Relaxed crystal structures

CsBaRhH6 (F-43m), relaxed in r2SCAN:
{"group": "F-43m", "cell": {"a": 8.37}, "sites": [["Cs", "4a", 0, 0, 0], ["Ba", "4b", 0.5, 0.5, 0.5], ["Rh", "4c", 0.25, 0.25, 0.25], ["H", "24g", 0.0507, 0.25, 0.25]]}

Cs3PdH5 (P4/mbm), relaxed in r2SCAN:
{"group": "P4/mbm", "cell": {"a": 8.251, "c": 6.081}, "sites": [["Cs", "2b", 0, 0, 0.5], ["Cs", "4g", 0.2427, 0.7427, 0], ["Pd", "2c", 0, 0.5, 0.5], ["H", "2a", 0, 0, 0], ["H", "4f", 0, 0.5, 0.2294], ["H", "4h", 0.3584, 0.8584, 0.5]]}

CsCdH3 (Pm-3m), relaxed in r2SCAN:
{"group": "Pm-3m", "cell": {"a": 4.297}, "sites": [["Cs", "1a", 0, 0, 0], ["Cd", "1b", 0.5, 0.5, 0.5], ["H", "3c", 0, 0.5, 0.5]]}

Cs2NaInH6 (Fm-3m), relaxed in r2SCAN:
{"group": "Fm-3m", "cell": {"a": 8.854}, "sites": [["Cs", "8c", 0.25, 0.25, 0.25], ["In", "4a", 0, 0, 0], ["Na", "4b", 0.5, 0.5, 0.5], ["H", "24e", 0.2231, 0, 0]]}

CsInH2 (Cmcm), relaxed in r2SCAN:
{"group": "Cmcm", "cell": {"a": 6.157, "b": 13.348, "c": 5.171}, "sites": [["Cs", "4c", 0, 0.3526, 0.25], ["In", "4c", 0, 0.0481, 0.25], ["H", "8g", 0.224, 0.1385, 0.25]]}

CsTlH2 (Cmcm), relaxed in r2SCAN:
{"group": "Cmcm", "cell": {"a": 6.133, "b": 13.401, "c": 5.302}, "sites": [["Cs", "4c", 0, 0.3542, 0.25], ["Tl", "4c", 0, 0.0475, 0.25], ["H", "8g", 0.2282, 0.1415, 0.25]]}

Cs2InGaH4 (Pmma), relaxed in r2SCAN:
{"group": "Pmma", "cell": {"a": 4.951, "b": 6.093, "c": 13.02}, "sites": [["Cs", "2e", 0.25, 0, 0.3646], ["Cs", "2f", 0.25, 0.5, 0.8429], ["In", "2e", 0.25, 0, 0.0519], ["Ga", "2f", 0.25, 0.5, 0.5412], ["H", "4k", 0.25, 0.2227, 0.1454], ["H", "4k", 0.25, 0.7068, 0.6229]]}

Cs2InGaH4 (P21/m), relaxed in r2SCAN:
{"group": "P2_1/m", "cell": {"a": 12.201, "b": 4.945, "c": 7.205, "beta": 115.5}, "sites": [["Cs", "2e", 0.188, 0.25, 0.7224], ["Cs", "2e", 0.6665, 0.25, 0.6965], ["In", "2e", 0.026, 0.25, 0.1037], ["Ga", "2e", 0.5203, 0.25, 0.0833], ["H", "2e", 0.1865, 0.25, 0.2864], ["H", "2e", 0.9614, 0.25, 0.2895], ["H", "2e", 0.6623, 0.25, 0.2574], ["H", "2e", 0.4532, 0.25, 0.2392]]}
